Relaxed crystal structures

NbOF3 (P212121), relaxed in r2SCAN:
{"group": "P2_12_12_1", "cell": {"a": 4.983, "b": 5.74, "c": 9.299}, "sites": [["Nb", "4a", 0.1484, 0.0887, 0.1433], ["O", "4a", 0.0149, 0.38, 0.2425], ["F", "4a", 0.027, 0.8749, 0.7385], ["F", "4a", 0.1473, 0.6592, 0.4954], ["F", "4a", 0.2119, 0.1161, 0.5071]]}

NbNF2 (I4cm), relaxed in r2SCAN:
{"group": "I4cm", "cell": {"a": 5.732, "c": 8.205}, "sites": [["Nb", "4a", 0, 0, 0.032], ["N", "4a", 0, 0, 0.2398], ["F", "8c", 0.2243, 0.7243, -0.0029]]}

NbNF2 (Pmc21), relaxed in r2SCAN:
{"group": "Pmc2_1", "cell": {"a": 4.034, "b": 5.667, "c": 5.602}, "sites": [["Nb", "2a", 0, 0.2189, 0.235], ["N", "2a", 0, 0.0247, 0.9881], ["F", "2a", 0, 0.5318, 0.0555], ["F", "2b", 0.5, 0.2744, 0.261]]}

Mg2NbS2F3 (P-6m2), relaxed in r2SCAN:
{"group": "P-6m2", "cell": {"a": 3.42, "c": 11.814}, "sites": [["Nb", "1a", 0, 0, 0], ["S", "2h", "1/3", "2/3", 0.1298], ["Mg", "2h", "1/3", "2/3", 0.3407], ["F", "2g", 0, 0, 0.3428], ["F", "1d", "1/3", "2/3", 0.5]]}

Na2MgNbS2F3 (P-6m2), relaxed in r2SCAN:
{"group": "P-6m2", "cell": {"a": 3.428, "c": 13.208}, "sites": [["Nb", "1a", 0, 0, 0], ["S", "2h", "1/3", "2/3", 0.1172], ["Na", "2g", 0, 0, 0.2677], ["F", "2i", "2/3", "1/3", 0.3574], ["Mg", "1f", "2/3", "1/3", 0.5], ["F", "1b", 0, 0, 0.5]]}

Li2MgNbO2F3 (Imm2), relaxed in r2SCAN:
{"group": "Imm2", "cell": {"a": 2.931, "b": 24.242, "c": 4.983}, "sites": [["Nb", "2a", 0, 0, 0], ["Nb", "2b", 0, 0.5, 0.0002], ["O", "4d", 0, 0.0544, 0.3354], ["O", "4d", 0, 0.4453, 0.3319], ["Li", "4d", 0, 0.1106, 0.6834], ["Li", "4d", 0, 0.3943, 0.6524], ["F", "4d", 0, 0.1498, 0.0144], ["F", "4d", 0, 0.3402, -0.0365], ["Mg", "4d", 0, 0.2059, 0.2956], ["F", "4d", 0, 0.2528, 0.6252]]}

Mg2NbO2F3 (Pmn21), relaxed in r2SCAN:
{"group": "Pmn2_1", "cell": {"a": 2.968, "b": 11.95, "c": 4.939}, "sites": [["Nb", "2a", 0, 0.0055, 0], ["O", "2a", 0, 0.104, 0.3475], ["O", "2a", 0, 0.8839, 0.3157], ["Mg", "2a", 0, 0.2239, 0.645], ["F", "2a", 0, 0.3246, 0.9693], ["F", "2a", 0, 0.6946, 0.9736], ["Mg", "2a", 0, 0.5932, 0.6483], ["F", "2a", 0, 0.4884, 0.3275]]}

Mg2NbO2F3 (P2/m), relaxed in r2SCAN:
{"group": "P2/m", "cell": {"a": 4.937, "b": 2.968, "c": 23.971, "beta": 90.02}, "sites": [["Mg", "1a", 0, 0, 0], ["Mg", "1c", 0, 0, 0.5], ["O", "2m", 0.6992, 0, 0.0588], ["O", "2n", 0.1664, 0.5, 0.0532], ["Nb", "2m", 0.3516, 0, 0.1081], ["Nb", "2n", 0.8514, 0.5, 0.1136], ["O", "2n", 0.1991, 0.5, 0.1627], ["O", "2m", 0.6673, 0, 0.1687], ["Mg", "2n", 0.4967, 0.5, 0.2225], ["F", "2m", 0.3254, 0, 0.2631], ["F", "2n", 0.8203, 0.5, 0.2729], ["Mg", "2m", 0.0006, 0, 0.3137], ["F", "2n", 0.1809, 0.5, 0.354], ["F", "2m", 0.6831, 0, 0.3669], ["Mg", "2n", 0.4995, 0.5, 0.4069], ["F", "2m", 0.3161, 0, 0.4466], ["F", "2n", 0.8156, 0.5, 0.4603]]}

Mg2NbO2F3 (Pmn21), relaxed in r2SCAN:
{"group": "Pmn2_1", "cell": {"a": 2.974, "b": 12.499, "c": 4.99}, "sites": [["Nb", "2a", 0, 0.0055, 0], ["O", "2a", 0, 0.0996, 0.3477], ["O", "2a", 0, 0.8902, 0.3148], ["Mg", "2a", 0, 0.2124, 0.6409], ["F", "2a", 0, 0.3232, 0.9416], ["F", "2a", 0, 0.6972, 0.0278], ["Mg", "2a", 0, 0.5851, 0.3242], ["F", "2a", 0, 0.4947, 0.6475]]}

Mg2NbO2F3 (Pm), relaxed in r2SCAN:
{"group": "Pm", "cell": {"a": 4.982, "b": 2.974, "c": 12.607, "beta": 98.24}, "sites": [["Nb", "1a", 0.002, 0, 0.0056], ["Nb", "1b", 0.4979, 0.5, 0.9946], ["O", "1a", 0.6884, 0, 0.1], ["O", "1b", 0.2252, 0.5, 0.11], ["O", "1b", 0.1155, 0.5, 0.9005], ["O", "1a", 0.6456, 0, 0.8896], ["Mg", "1a", 0.4354, 0, 0.213], ["F", "1a", 0.1625, 0, 0.3189], ["F", "1b", 0.5757, 0.5, 0.3055], ["Mg", "1b", 0.309, 0.5, 0.4126], ["F", "1b", 0.0554, 0.5, 0.5242], ["F", "1a", 0.4642, 0, 0.5042], ["Mg", "1a", 0.2106, 0, 0.6165], ["F", "1b", 0.4162, 0.5, 0.6955], ["F", "1a", 0.9146, 0, 0.7061], ["Mg", "1b", 0.7769, 0.5, 0.7863]]}

Mg2NbO2F3 (Pmn21), relaxed in r2SCAN0:
{"group": "Pmn2_1", "cell": {"a": 2.953, "b": 12.444, "c": 4.961}, "sites": [["Nb", "2a", 0, 0.0055, 0], ["O", "2a", 0, 0.099, 0.3477], ["O", "2a", 0, 0.8908, 0.3148], ["Mg", "2a", 0, 0.212, 0.6405], ["F", "2a", 0, 0.3238, 0.9376], ["F", "2a", 0, 0.6983, 0.0264], ["Mg", "2a", 0, 0.5851, 0.3188], ["F", "2a", 0, 0.494, 0.6407]]}

Mg2NbO2F3 (Imm2), relaxed in r2SCAN:
{"group": "Imm2", "cell": {"a": 2.974, "b": 23.918, "c": 4.913}, "sites": [["Nb", "2a", 0, 0, 0], ["Nb", "2b", 0, 0.5, -0.0077], ["O", "4d", 0, 0.0536, 0.3385], ["O", "4d", 0, 0.4429, 0.3196], ["Mg", "4d", 0, 0.1118, 0.6545], ["F", "4d", 0, 0.1622, 0.9787], ["F", "4d", 0, 0.3473, 0.985], ["Mg", "4d", 0, 0.2967, 0.6581], ["F", "4d", 0, 0.244, 0.3376]]}

Mg2NbO2F3 (Pnma), relaxed in r2SCAN:
{"group": "Pnma", "cell": {"a": 24.007, "b": 2.938, "c": 5.031}, "sites": [["Nb", "4c", 0.0045, 0.75, 0.2198], ["O", "4c", 0.0456, 0.75, 0.588], ["O", "4c", 0.0641, 0.25, 0.0577], ["Mg", "4c", 0.1125, 0.75, 0.8686], ["F", "4c", 0.1645, 0.75, 0.1833], ["F", "4c", 0.1508, 0.25, 0.6823], ["Mg", "4c", 0.2037, 0.25, 0.3674], ["F", "4c", 0.2433, 0.75, 0.5512]]}

MgZnNbO2F3 (Pmn21), relaxed in r2SCAN:
{"group": "Pmn2_1", "cell": {"a": 2.982, "b": 12.071, "c": 4.956}, "sites": [["Nb", "2a", 0, 0.0062, 0], ["O", "2a", 0, 0.1026, 0.349], ["O", "2a", 0, 0.8865, 0.3151], ["Zn", "2a", 0, 0.2234, 0.6373], ["F", "2a", 0, 0.3256, 0.9645], ["F", "2a", 0, 0.6909, 0.9602], ["Mg", "2a", 0, 0.5913, 0.6359], ["F", "2a", 0, 0.4897, 0.3131]]}
